Relaxed point defects in LiGe3SbTe5 (R3m)

Each is one defect in a periodic cell, named by the atoms that it adds and removes. Nearby atoms may have rearranged, and its site needn't be the most stable one. Unless it was free, the lattice is the bulk crystal's, which may come from another functional.

One Li vacancy (Ge21Li6Sb7Te35, charge -1), relaxed in r2SCAN+rVV10:
69
Lattice="-8.4429 -7.3117 0 2.1107 -10.9676 0 0 -2.4372 17.7205" pbc="T T T"
Li -4.226 -14.632 0.018
Li -2.093 -10.964 0.034
Li -6.344 -10.946 0.017
Li -4.228 -7.289 0.029
Li -0.009 -7.3 0.021
Li -2.088 -3.641 0.025
Te -6.31 -13.422 1.878
Te -2.094 -13.436 1.882
Te -4.193 -9.773 1.878
Te 0.028 -9.771 1.854
Te -6.305 -6.113 1.866
Te -2.084 -6.118 1.881
Te 0.022 -2.453 1.864
Ge -6.32 -15.856 3.369
Ge -4.205 -12.193 3.386
Ge 0.023 -12.184 3.367
Ge -2.032 -8.559 3.362
Ge -6.315 -8.528 3.372
Ge -4.253 -4.922 3.375
Ge 0.017 -4.817 3.374
Te -6.333 -18.298 5.393
Te -4.217 -14.637 5.403
Te -6.332 -10.988 5.399
Te -2.109 -10.978 5.398
Te -4.228 -7.321 5.406
Te -0.003 -7.338 5.409
Te -2.102 -3.669 5.408
Ge -4.235 -17.09 6.889
Ge -6.348 -13.426 6.886
Ge -2.116 -13.415 6.888
Ge -4.234 -9.762 6.881
Ge -0.014 -9.759 6.892
Ge -2.129 -6.11 6.889
Ge -0.031 -2.458 6.89
Te -6.336 -15.837 8.916
Te -2.118 -15.836 8.913
Te -4.224 -12.184 8.919
Te 0.007 -12.189 8.919
Te -6.33 -8.519 8.92
Te -2.113 -8.533 8.912
Te -0.004 -4.875 8.915
Ge -6.34 -18.271 10.449
Ge -4.264 -14.631 10.438
Ge -6.379 -11 10.445
Ge -2.148 -10.982 10.435
Ge -4.28 -7.314 10.438
Ge -0.046 -7.313 10.428
Ge -2.175 -3.649 10.445
Te -4.207 -17.041 12.384
Te -6.309 -13.366 12.388
Te -2.089 -13.385 12.39
Te -4.2 -9.723 12.399
Te 0.022 -9.726 12.404
Te -2.085 -6.068 12.402
Te 0.019 -2.413 12.396
Sb -0.029 -12.194 14.204
Sb -6.358 -8.514 14.209
Sb -2.129 -8.532 14.208
Sb 0.001 -4.874 14.21
Sb -6.336 -15.912 14.263
Sb -2.067 -15.791 14.275
Sb -4.318 -12.151 14.278
Te -6.324 -18.238 16.102
Te -4.207 -14.571 16.133
Te 0.011 -14.579 16.098
Te -6.335 -10.908 16.108
Te -2.105 -10.915 16.119
Te -4.203 -7.253 16.115
Te 0.017 -7.266 16.117

One Ge vacancy (Ge20Li7Sb7Te35, charge -2), relaxed in r2SCAN+rVV10:
69
Lattice="-8.4429 -7.3117 0 2.1107 -10.9676 0 0 -2.4372 17.7205" pbc="T T T"
Li -6.331 -18.266 0.032
Li -4.203 -14.639 0.025
Li -6.337 -10.954 0.025
Li -2.087 -10.946 0.03
Li -4.215 -7.301 0.03
Li 0.009 -7.282 0.021
Li -2.109 -3.661 0.012
Te -6.303 -13.423 1.894
Te -2.078 -13.431 1.881
Te -4.205 -9.78 1.902
Te 0.021 -9.776 1.881
Te -6.313 -6.126 1.902
Te -2.096 -6.132 1.887
Te 0.02 -2.471 1.893
Ge -6.251 -15.814 3.449
Ge -4.193 -12.188 3.414
Ge -0.029 -12.151 3.424
Ge -6.334 -8.603 3.428
Ge -2.073 -8.546 3.41
Ge -4.223 -4.881 3.388
Ge 0.021 -4.86 3.397
Te -6.341 -18.291 5.386
Te -4.235 -14.667 5.388
Te -6.338 -10.989 5.396
Te -2.099 -10.987 5.399
Te -0.014 -7.354 5.402
Te -4.225 -7.326 5.398
Te -2.091 -3.674 5.401
Ge -4.24 -17.058 6.869
Ge -0.033 -9.782 6.869
Ge -2.141 -6.117 6.893
Ge 0.019 -2.453 6.858
Ge -6.32 -13.595 7
Ge -1.973 -13.331 7.013
Ge -4.398 -9.697 7.006
Te -2.138 -15.864 8.898
Te -6.343 -15.838 8.902
Te -4.237 -12.193 8.886
Te -0.039 -12.212 8.889
Te -6.338 -8.527 8.894
Te -2.09 -8.538 8.91
Te -0.009 -4.855 8.906
Ge -4.33 -14.638 10.386
Ge -2.125 -11.05 10.382
Ge -6.364 -10.922 10.395
Ge -4.267 -7.355 10.371
Ge 0.001 -7.311 10.382
Ge -2.174 -3.629 10.381
Te -4.206 -17.065 12.386
Te -6.306 -13.389 12.379
Te -2.088 -13.387 12.386
Te 0.069 -9.752 12.387
Te -4.189 -9.741 12.383
Te -2.081 -6.078 12.384
Te 0.013 -2.406 12.375
Sb -2.165 -15.884 14.189
Sb -6.346 -15.832 14.216
Sb -4.234 -12.182 14.202
Sb -0.02 -12.194 14.221
Sb -6.321 -8.542 14.201
Sb -2.035 -8.539 14.158
Sb -0.027 -4.807 14.169
Te -6.303 -18.232 16.115
Te -4.197 -14.568 16.135
Te -6.309 -10.923 16.122
Te -2.103 -10.928 16.124
Te -4.228 -7.267 16.118
Te 0.007 -7.297 16.119
Te 0.049 -14.567 16.151

One Sb vacancy (Ge21Li7Sb6Te35, charge -3), loosely relaxed in r2SCAN+rVV10:
69
Lattice="-8.4429 -7.3117 0 2.1107 -10.9676 0 0 -2.4372 17.7205" pbc="T T T"
Li -4.21 -7.315 0.024
Te -6.307 -13.435 1.858
Te -2.075 -13.443 1.878
Te -4.196 -9.764 1.9
Te 0.01 -9.784 1.88
Te -6.304 -6.122 1.871
Te -2.086 -6.118 1.884
Te 0.04 -2.445 1.878
Ge -6.316 -15.843 3.401
Ge -4.19 -12.205 3.415
Ge 0.017 -12.204 3.411
Ge -6.31 -8.516 3.425
Ge -2.076 -8.52 3.436
Ge -4.197 -4.877 3.408
Ge 0.019 -4.847 3.403
Te -6.333 -18.3 5.406
Te -4.222 -14.641 5.403
Te -6.328 -10.983 5.403
Te -2.119 -10.993 5.398
Te -4.219 -7.331 5.418
Te 0.011 -7.331 5.399
Te -2.102 -3.683 5.396
Ge -2.155 -13.441 6.928
Ge -4.224 -9.761 6.929
Ge -2.095 -6.113 6.941
Ge -0.013 -2.436 6.929
Ge -4.249 -17.142 6.963
Ge -6.276 -13.388 6.981
Ge -0.062 -9.726 6.953
Te -6.343 -15.84 8.899
Te -2.104 -15.836 8.903
Te -4.236 -12.21 8.894
Te 0.014 -12.189 8.901
Te -6.342 -8.518 8.911
Te -2.106 -8.541 8.898
Te -0.006 -4.895 8.907
Ge -6.35 -18.31 10.428
Ge -4.256 -14.616 10.442
Ge -0.083 -7.339 10.424
Ge -2.16 -3.668 10.43
Ge -6.318 -11.143 10.596
Ge -2.008 -10.857 10.6
Ge -4.439 -7.271 10.62
Te -4.221 -9.72 12.345
Te -4.282 -17.012 12.384
Te -6.308 -13.447 12.376
Te -2.102 -13.407 12.364
Te 0.023 -9.706 12.357
Te -2.091 -6.066 12.37
Te 0.015 -2.41 12.363
Sb -2.206 -15.825 14.212
Sb -4.295 -12.26 14.186
Sb 0.041 -12.121 14.197
Sb -2.046 -8.553 14.188
Sb -6.415 -8.459 14.218
Sb -0.007 -4.948 14.239
Te -6.329 -18.265 16.033
Te -0.008 -7.274 16.043
Te -0.003 -14.601 16.066
Te -4.116 -14.517 16.133
Te -6.301 -10.964 16.103
Te -2.058 -10.87 16.097
Te -4.251 -7.275 16.105
Li -6.341 -20.566 17.628
Li -1.997 -6.131 17.633
Li -4.266 -17.03 17.658
Li -6.33 -13.445 17.68
Li -2.134 -13.387 17.71
Li 0.041 -9.728 17.695

One Te vacancy (Ge21Li7Sb7Te34, charge +2), loosely relaxed in r2SCAN+rVV10:
69
Lattice="-8.4429 -7.3117 0 2.1107 -10.9676 0 0 -2.4372 17.7205" pbc="T T T"
Li -2.115 -10.987 0.001
Li 2.092 -10.95 -0.001
Li -4.213 -7.303 0.029
Li -2.093 -3.629 0.012
Te -2.118 -13.412 1.899
Te -4.171 -9.782 1.9
Te 0.023 -9.767 1.896
Te -6.348 -6.137 1.896
Te -2.09 -6.084 1.906
Te 0.019 -2.471 1.906
Ge 0.001 -12.203 3.402
Ge -6.287 -8.59 3.381
Ge -2.056 -8.469 3.401
Ge -4.267 -4.889 3.384
Ge -6.338 -16.162 3.515
Ge -3.959 -12.033 3.547
Ge -0.208 -4.728 3.545
Te -6.317 -18.238 5.372
Te -4.207 -14.633 5.432
Te -6.327 -10.983 5.397
Te -2.137 -11.017 5.39
Te -4.239 -7.332 5.404
Te 0.008 -7.33 5.407
Te -2.074 -3.696 5.374
Ge -4.181 -17.025 6.941
Ge -6.329 -13.428 6.883
Ge -4.306 -9.734 6.92
Ge -2.15 -6.185 6.905
Ge 0.012 -2.569 6.948
Ge -2.246 -13.38 7.005
Ge 0.089 -9.663 6.957
Te -6.346 -15.849 8.896
Te -4.214 -12.188 8.916
Te 0.015 -12.191 8.898
Te -6.326 -8.535 8.909
Te -2.102 -8.532 8.908
Te -4.203 -4.88 8.902
Te -0.013 -4.844 8.901
Ge -6.374 -18.303 10.422
Ge -4.236 -14.613 10.439
Ge -6.426 -10.957 10.445
Ge -2.118 -10.981 10.421
Ge -0.053 -7.363 10.437
Ge -4.262 -7.302 10.447
Ge -2.134 -3.645 10.426
Te -4.196 -17.035 12.367
Te -6.31 -13.393 12.356
Te -2.097 -13.383 12.366
Te -4.197 -9.731 12.381
Te 0.033 -9.728 12.352
Te -2.093 -6.067 12.368
Te 0.019 -2.415 12.382
Sb -2.132 -15.861 14.184
Sb -6.357 -15.832 14.227
Sb -4.269 -12.21 14.172
Sb -0.024 -12.19 14.213
Sb -6.337 -8.493 14.181
Sb -2.103 -8.548 14.152
Sb -0.009 -4.87 14.206
Te -6.338 -18.191 16.136
Te -4.24 -14.601 16.121
Te 0.023 -14.57 16.084
Te -6.324 -10.89 16.076
Te -2.139 -10.94 16.067
Te -4.161 -7.278 16.084
Te 0.044 -7.279 16.129
Li -4.089 -17.156 17.635
Li -6.316 -13.218 17.64
Li -0.16 -9.82 17.638

One Te vacancy (Ge21Li7Sb7Te34, charge -2), loosely relaxed in r2SCAN+rVV10:
69
Lattice="-8.4429 -7.3117 0 2.1107 -10.9676 0 0 -2.4372 17.7205" pbc="T T T"
Li -4.191 -14.708 0.034
Li -0.04 -0.053 0.016
Li -4.101 -7.218 0.063
Li -2.221 -3.522 0.145
Li 0.12 -7.422 0.165
Te -6.377 -13.394 1.875
Te -2.16 -13.42 1.938
Te -4.214 -9.767 1.895
Te -0.006 -9.788 1.942
Te -2.104 -6.092 1.917
Te -0.016 -2.481 1.859
Te -6.315 -6.098 1.955
Ge -6.337 -15.849 3.42
Ge -4.252 -12.152 3.43
Ge -0.035 -12.231 3.44
Ge -6.319 -8.554 3.422
Ge -2.133 -8.549 3.419
Ge 0.004 -4.869 3.446
Ge -4.217 -4.87 3.495
Te -6.372 -18.294 5.408
Te -4.269 -14.626 5.447
Te -6.38 -10.991 5.445
Te -2.151 -10.994 5.406
Te -4.278 -7.338 5.428
Te -0.038 -7.321 5.425
Te -2.157 -3.668 5.444
Ge -4.296 -17.069 6.898
Ge -0.045 -9.784 6.931
Ge -2.16 -6.141 6.902
Ge -6.406 -13.481 7.002
Ge -2.159 -13.414 6.986
Ge -4.301 -9.85 6.972
Ge -0.022 -2.443 7.019
Te -6.383 -15.851 8.934
Te -4.252 -12.166 8.91
Te -0.047 -12.172 8.925
Te -6.41 -8.621 8.938
Te -2.128 -8.502 8.917
Te -0.099 -4.842 8.942
Te -2.228 -15.805 8.982
Ge -2.205 -10.979 10.447
Ge -4.356 -14.74 10.477
Ge -6.478 -10.959 10.464
Ge -0.092 -7.352 10.459
Ge -2.285 -3.62 10.514
Ge -6.337 -18.475 10.619
Ge -4.198 -7.265 10.66
Te -4.225 -17.056 12.311
Te -2.204 -6.035 12.28
Te -2.136 -13.306 12.444
Te -4.226 -9.744 12.406
Te 0.017 -9.704 12.364
Te 0.012 -2.471 12.436
Sb -6.73 -13.202 12.888
Sb -2.102 -8.459 14.099
Sb -6.35 -15.79 14.16
Sb -2.082 -15.818 14.229
Sb -4.421 -12.197 14.348
Sb -0.044 -12.181 14.318
Sb -6.411 -8.596 14.251
Te 0.146 -6.534 15.277
Te -0.077 -14.558 16.062
Te -4.089 -7.169 16.111
Te -6.273 -18.4 16.22
Te -4.265 -14.586 16.179
Te -1.874 -10.686 16.198
Te -6.111 -10.751 16.282
Li -6.487 -13.389 17.567
Li -2.06 -13.356 17.625

One Te vacancy (Ge21Li7Sb7Te34, charge -4), loosely relaxed in r2SCAN+rVV10:
69
Lattice="-8.4429 -7.3117 0 2.1107 -10.9676 0 0 -2.4372 17.7205" pbc="T T T"
Li -4.262 -14.643 0.066
Li -4.262 -7.337 0.056
Li -2.092 -3.695 0.066
Te -6.324 -13.413 1.9
Te -2.12 -13.401 1.902
Te -4.212 -9.771 1.92
Te 0.019 -9.749 1.899
Te -6.321 -6.084 1.93
Te -2.118 -6.107 1.913
Te 0.003 -2.451 1.884
Ge -0.01 -12.151 3.422
Ge -2.105 -8.574 3.448
Ge -6.345 -15.82 3.463
Ge -4.227 -12.213 3.462
Ge -6.33 -8.567 3.455
Ge -4.213 -4.872 3.468
Ge -0.019 -4.886 3.461
Te -6.358 -18.276 5.429
Te -4.244 -14.627 5.444
Te -6.354 -10.95 5.419
Te -2.121 -10.97 5.419
Te -4.253 -7.312 5.418
Te -0.021 -7.307 5.427
Te -2.123 -3.654 5.422
Ge -4.255 -17.118 6.99
Ge -6.392 -13.5 6.992
Ge -2.138 -13.432 6.99
Ge -4.29 -9.787 6.975
Ge -0.033 -9.763 6.992
Ge -2.234 -6.045 7.006
Ge 0.016 -2.414 7.012
Te -6.367 -15.788 8.921
Te -2.111 -15.828 8.894
Te -0.03 -12.167 8.917
Te -4.237 -12.146 8.922
Te -6.377 -8.515 8.9
Te -2.123 -8.506 8.916
Te -0.028 -4.841 8.927
Ge -6.422 -10.995 10.515
Ge -2.213 -10.954 10.46
Ge -0.037 -7.325 10.453
Ge -2.238 -3.709 10.485
Ge -6.353 -18.437 10.607
Ge -4.167 -7.195 10.62
Ge -4.547 -14.511 10.758
Te -4.249 -16.998 12.346
Sb -6.484 -13.289 12.371
Te -2.121 -13.348 12.369
Te -4.236 -9.713 12.378
Te -0.021 -9.686 12.381
Te -2.124 -6.028 12.366
Te -0.006 -2.419 12.393
Sb -4.459 -12.213 14.116
Sb -2.082 -15.837 14.207
Sb -6.476 -15.646 14.151
Sb -6.462 -8.566 14.244
Sb -0.057 -12.228 14.324
Sb -2.111 -8.5 14.26
Te -0.011 -7.209 16.044
Te -4.28 -14.551 16.105
Te -0.03 -14.575 16.056
Te -6.225 -10.841 16.147
Te -4.193 -7.182 16.129
Te -6.325 -18.31 16.152
Te -2.064 -10.875 16.152
Li -0.037 -9.519 17.608
Li -2.023 -13.479 17.651
Li -6.394 -13.37 17.694
Li -8.428 -9.792 17.685

One interstitial Li atom (Ge21Li8Sb7Te35, charge +1), loosely relaxed in r2SCAN+rVV10:
71
Lattice="-8.4429 -7.3117 0 2.1107 -10.9676 0 0 -2.4372 17.7205" pbc="T T T"
Li -6.339 -10.96 0.046
Li -4.227 -7.291 0.036
Li 0 -7.304 0.022
Li -6.295 -18.252 0.064
Li -4.423 -14.772 0.101
Li -2.102 -10.641 0.094
Li -1.902 -3.814 0.119
Te -6.327 -13.43 1.907
Te -2.082 -13.431 1.913
Te -4.209 -9.765 1.92
Te 0.031 -9.758 1.913
Te -6.319 -6.132 1.921
Te -2.083 -6.141 1.922
Te 0.036 -2.465 1.92
Ge -6.315 -15.826 3.425
Ge -4.228 -12.184 3.388
Ge 0.046 -12.169 3.396
Ge -2.089 -8.555 3.433
Ge -6.316 -8.538 3.44
Ge -4.198 -4.907 3.395
Ge 0.001 -4.881 3.428
Te -6.336 -18.303 5.41
Te -4.229 -14.648 5.404
Te -6.332 -10.991 5.407
Te -2.119 -10.995 5.404
Te -4.22 -7.326 5.408
Te 0.001 -7.332 5.419
Te -2.119 -3.673 5.401
Ge -4.231 -17.08 6.884
Ge -6.347 -13.433 6.887
Ge -2.145 -13.431 6.881
Ge -4.24 -9.771 6.88
Ge -0.027 -9.777 6.877
Ge -2.127 -6.088 6.891
Ge -0.02 -2.459 6.88
Te -2.115 -15.85 8.905
Te -6.338 -15.85 8.908
Te -4.23 -12.178 8.917
Te -0.01 -12.187 8.896
Te -6.345 -8.542 8.909
Te -2.112 -8.534 8.907
Te -0.006 -4.882 8.913
Ge -6.397 -18.312 10.388
Ge -4.272 -14.616 10.416
Ge -6.379 -10.975 10.436
Ge -2.168 -10.956 10.398
Ge -4.273 -7.336 10.399
Ge -0.019 -7.332 10.391
Ge -2.154 -3.667 10.393
Te -4.214 -17.045 12.354
Te -6.314 -13.384 12.389
Te -2.099 -13.386 12.36
Te -4.202 -9.726 12.387
Te 0.018 -9.731 12.406
Te -2.085 -6.071 12.357
Te 0.018 -2.42 12.401
Sb -2.143 -15.851 13.937
Sb -6.352 -15.838 14.208
Sb -4.253 -12.178 14.21
Sb -0.021 -12.19 14.217
Sb -6.356 -8.555 14.212
Sb -2.125 -8.51 14.193
Sb -0.011 -4.863 14.226
Te -6.351 -18.237 16.074
Te -6.321 -10.925 16.082
Te -2.097 -10.887 16.078
Te 0.027 -7.285 16.081
Te -4.295 -14.515 16.176
Te 0.133 -14.519 16.196
Te -4.208 -7.362 16.165
Li -2.085 -15.785 16.888

One interstitial Ge atom (Ge22Li7Sb7Te35, charge +2), loosely relaxed in r2SCAN+rVV10:
71
Lattice="-8.4429 -7.3117 0 2.1107 -10.9676 0 0 -2.4372 17.7205" pbc="T T T"
Li -4.135 -7.6 0.044
Li -6.31 -18.254 0.098
Te -5.979 -5.936 1.213
Te -2.015 -13.303 1.843
Te -6.327 -13.445 1.932
Te 0.011 -9.74 1.904
Te -1.993 -6.102 1.854
Te 0.029 -2.473 1.908
Te -4.229 -9.829 1.951
Ge -4.095 -4.809 3.09
Ge -6.652 -15.696 3.483
Ge -4.21 -12.347 3.504
Ge -0.01 -12.151 3.467
Ge -6.354 -8.986 3.451
Ge -2.2 -8.576 3.501
Ge -0.057 -4.916 3.456
Ge -6.52 -6.325 3.811
Te -2.135 -10.974 5.415
Te -6.339 -10.904 5.409
Te 0.043 -7.354 5.39
Te -2.156 -3.681 5.399
Te -4.211 -14.612 5.495
Te -4.161 -7.34 5.488
Te 1.975 -11.047 5.644
Ge -6.342 -13.555 6.959
Ge -2.178 -13.43 6.956
Ge -4.259 -9.752 6.953
Ge -0.158 -9.817 7.002
Ge -2.262 -6.046 7.042
Ge -0.15 -2.557 7
Ge -4.357 -17.201 7.147
Te -6.324 -15.777 8.909
Te -2.099 -15.826 8.896
Te -4.209 -12.176 8.918
Te 0.001 -12.182 8.927
Te -6.319 -8.498 8.923
Te -2.118 -8.51 8.937
Te 0.019 -4.896 8.924
Ge -6.397 -11.068 10.447
Ge -4.287 -7.32 10.44
Ge -6.419 -18.342 10.474
Ge -4.308 -14.595 10.474
Ge -2.185 -11.014 10.482
Ge -0.115 -7.341 10.458
Ge -2.182 -3.694 10.47
Te -2.057 -13.36 12.31
Te -6.296 -13.34 12.334
Te 0.047 -9.709 12.333
Te 0.03 -2.392 12.34
Te -4.171 -17.013 12.362
Te -4.179 -9.699 12.352
Te -2.079 -6.039 12.368
Sb -6.36 -15.859 14.183
Sb -2.116 -15.843 14.215
Sb -4.241 -12.174 14.171
Sb -0.017 -12.204 14.166
Sb -6.35 -8.532 14.168
Sb -2.148 -8.516 14.204
Sb -0.015 -4.882 14.226
Te -6.319 -18.202 16.01
Te -6.3 -10.922 16.017
Te -4.172 -7.22 16.004
Te -4.213 -14.538 16.062
Te 0.074 -14.536 16.094
Te -2.071 -10.896 16.06
Te 0.03 -7.241 16.081
Li -2.123 -13.385 17.607
Li -4.333 -16.889 17.708
Li -6.374 -13.354 17.691
Li 0.03 -9.779 17.666
Li -2.139 -6.155 17.681

One interstitial Ge atom (Ge22Li7Sb7Te35, charge +4), loosely relaxed in r2SCAN+rVV10:
71
Lattice="-8.4429 -7.3117 0 2.1107 -10.9676 0 0 -2.4372 17.7205" pbc="T T T"
Li -4.211 -14.674 0.047
Li -2.17 -3.746 0.014
Te -6.36 -13.412 1.842
Te -4.222 -9.777 1.837
Te -6.422 -6.251 1.808
Te -2.014 -6.297 1.783
Te -0.002 -2.525 1.844
Te -2.055 -13.284 1.852
Te 0.125 -9.76 1.856
Ge -4.219 -6.036 3.156
Ge -4.343 -12.082 3.379
Ge 0.175 -12.099 3.385
Ge -2.03 -8.782 3.422
Ge -6.445 -8.746 3.413
Ge -0.008 -4.944 3.439
Ge -6.338 -15.733 3.45
Ge -2.069 -14.776 3.975
Te -6.303 -18.267 5.393
Te -6.354 -11.017 5.392
Te -2.098 -11.024 5.387
Te -4.216 -7.432 5.393
Te -0.027 -7.339 5.398
Te -2.048 -3.639 5.443
Te -4.218 -14.546 5.473
Ge -4.219 -17.061 6.912
Ge -0.052 -9.812 6.892
Ge -2.142 -6.143 6.928
Ge -4.228 -10.061 6.978
Ge -6.593 -13.367 7.057
Ge 0.149 -2.212 7.089
Ge -2.11 -13.376 7.163
Te -6.305 -15.863 8.857
Te -2.107 -15.838 8.872
Te -4.179 -12.188 8.868
Te 0.02 -12.189 8.877
Te -6.314 -8.545 8.864
Te -2.086 -8.522 8.866
Te -0.009 -4.902 8.873
Ge -4.291 -14.758 10.431
Ge -2.15 -10.952 10.441
Ge -0.042 -7.358 10.419
Ge -6.355 -18.302 10.451
Ge -6.43 -10.972 10.483
Ge -4.164 -7.357 10.475
Ge -2.217 -3.645 10.464
Te -4.202 -17.049 12.298
Te -6.301 -13.394 12.329
Te -2.077 -13.387 12.318
Te 0.051 -9.765 12.334
Te -4.183 -9.732 12.285
Te -2.083 -6.091 12.278
Te 0.029 -2.441 12.284
Sb -6.348 -8.581 14.149
Sb -6.343 -15.896 14.192
Sb -2.14 -15.867 14.168
Sb -4.251 -12.24 14.158
Sb -0.053 -12.221 14.178
Sb -2.115 -8.52 14.16
Sb -0.018 -4.919 14.178
Te -6.248 -18.278 16.024
Te -4.169 -14.582 16.032
Te -0.033 -14.637 16.029
Te -6.331 -10.946 15.995
Te -2.072 -10.899 15.997
Te -4.213 -7.299 16
Te 0.017 -7.278 16.032
Li 0.112 -9.897 17.588
Li -4.259 -9.809 17.622
Li -0.073 -2.673 17.632
Li -6.313 -13.434 17.704
Li -2.099 -13.212 17.669

One interstitial Ge atom (Ge22Li7Sb7Te35, charge -2), loosely relaxed in r2SCAN+rVV10:
71
Lattice="-8.4429 -7.3117 0 2.1107 -10.9676 0 0 -2.4372 17.7205" pbc="T T T"
Li -4.205 -14.609 0.045
Li -6.32 -10.926 0.012
Li -0.02 -7.271 0.03
Li -6.184 -18.084 0.068
Li -4.254 -7.267 0.075
Te -6.303 -13.434 1.89
Te -4.148 -9.801 1.898
Te -6.314 -6.151 1.923
Te -2.105 -6.113 1.874
Te -2.228 -13.534 2.049
Te 0.096 -9.626 2.036
Te 0.204 -2.516 2.04
Ge -2.063 -8.491 3.436
Ge -6.341 -15.775 3.515
Ge -4.224 -12.213 3.46
Ge 0.053 -12.167 3.464
Ge -6.258 -8.545 3.471
Ge -4.258 -4.892 3.488
Ge 0.06 -4.873 3.459
Te -6.314 -18.309 5.362
Te -4.188 -14.641 5.43
Te -6.331 -10.998 5.415
Te -2.091 -10.983 5.372
Te -4.187 -7.355 5.434
Te 0.025 -7.335 5.411
Te -2.102 -3.689 5.359
Ge -4.231 -17.071 6.908
Ge -6.319 -13.42 6.902
Ge -2.101 -13.37 6.933
Ge -4.216 -9.75 6.902
Ge 0.025 -9.751 6.876
Ge -2.16 -6.094 6.908
Ge -0.026 -2.485 6.879
Te -6.309 -15.866 8.81
Te -4.204 -12.21 8.809
Te -0.038 -12.221 8.797
Te -2.096 -8.561 8.824
Te -6.321 -8.537 8.825
Te -4.196 -4.905 8.802
Te 0.013 -4.826 8.833
Ge -2.154 -11.015 10.318
Ge -4.238 -7.315 10.333
Ge -2.147 -3.651 10.299
Ge -6.305 -18.248 10.392
Ge -4.271 -14.599 10.414
Ge -6.419 -10.949 10.378
Ge -0.021 -7.338 10.389
Te -4.355 -17.145 12.117
Te -6.211 -13.427 12.142
Te -0.001 -9.583 12.145
Te -2.127 -13.405 12.248
Te -2.098 -6.122 12.236
Te 0.022 -2.421 12.239
Te -4.201 -9.742 12.297
Sb -6.384 -15.844 13.989
Sb -2.172 -15.857 14.084
Sb -4.247 -12.216 14.094
Sb -0.057 -12.125 14.126
Sb -6.388 -8.527 14.082
Sb -2.13 -8.493 14.093
Sb -0.004 -4.867 14.108
Ge -0.053 -14.598 15.006
Te -6.351 -18.26 16.005
Te -4.203 -14.62 16.006
Te -2.104 -10.951 16.038
Te -6.377 -10.92 16.023
Te -4.216 -7.262 16.013
Te 0.03 -7.257 16.02
Te -0.035 -14.673 17.492
Li -2.347 -13.269 17.68
Li -2.139 -6.409 17.701

One interstitial Ge atom (Ge22Li7Sb7Te35, charge -4), relaxed in r2SCAN+rVV10:
71
Lattice="-8.4429 -7.3117 0 2.1107 -10.9676 0 0 -2.4372 17.7205" pbc="T T T"
Li 1.956 -10.912 0.024
Li -1.747 -3.306 0.007
Li -1.658 -11.001 0.14
Li -4.208 -7.382 0.148
Li 0.019 -7.215 0.11
Li -6.416 -10.95 0.254
Li -4.253 -14.514 0.796
Te -6.378 -6.197 1.8
Te -6.454 -13.443 1.875
Te -2.012 -13.445 1.894
Te -0.004 -9.765 1.918
Te 0.017 -2.486 1.936
Te -4.212 -9.676 1.964
Te -2.034 -6.196 2.01
Ge -4.158 -4.845 3.441
Ge -6.26 -15.788 3.464
Ge -4.084 -12.084 3.471
Ge 0.069 -12.118 3.52
Ge -6.246 -8.479 3.489
Ge -0.014 -4.864 3.52
Ge -2.057 -8.462 3.58
Te -6.367 -18.318 5.35
Te -4.273 -14.673 5.309
Te -2.15 -11.035 5.337
Te -2.16 -3.706 5.34
Te -6.339 -10.994 5.354
Te -4.239 -7.351 5.367
Te -0.004 -7.356 5.371
Ge -2.088 -13.374 6.919
Ge -4.262 -9.749 6.922
Ge 0.073 -9.743 6.938
Ge -0.027 -2.428 6.876
Ge -4.227 -16.972 6.959
Ge -6.286 -13.356 6.976
Ge -2.073 -6.156 6.951
Te -6.429 -15.884 8.729
Te -4.319 -12.253 8.739
Te -0.128 -12.274 8.702
Te -6.353 -8.605 8.747
Te -4.292 -4.951 8.732
Te -2.144 -8.52 8.78
Te -0.029 -4.902 8.791
Ge -4.234 -14.688 10.349
Ge -6.349 -10.992 10.337
Ge -4.245 -7.345 10.256
Ge -6.408 -18.241 10.358
Ge -2.123 -11.075 10.532
Ge -0.189 -7.259 10.496
Ge -2.137 -3.585 10.46
Te -4.359 -17.228 11.955
Te -2.243 -13.431 12.042
Te -0.094 -9.875 12.055
Te -0.152 -2.494 12.068
Te -6.34 -13.402 12.211
Te -2.223 -6.032 12.26
Te -4.217 -9.711 12.38
Sb -6.13 -15.878 13.949
Sb -0.132 -12.273 14.007
Sb -0.108 -4.885 13.982
Sb -2.006 -8.475 14.168
Sb -4.283 -12.087 14.298
Sb -6.485 -8.483 14.283
Sb -3.301 -15.633 14.592
Te -6.684 -18.323 15.817
Te -2.04 -10.938 15.888
Te 0.309 -7.279 15.925
Te 0.095 -14.575 15.961
Te -6.304 -10.829 16.036
Ge -3.679 -17.695 16.19
Te -3.344 -7.541 16.552
Te -4.016 -13.974 16.745
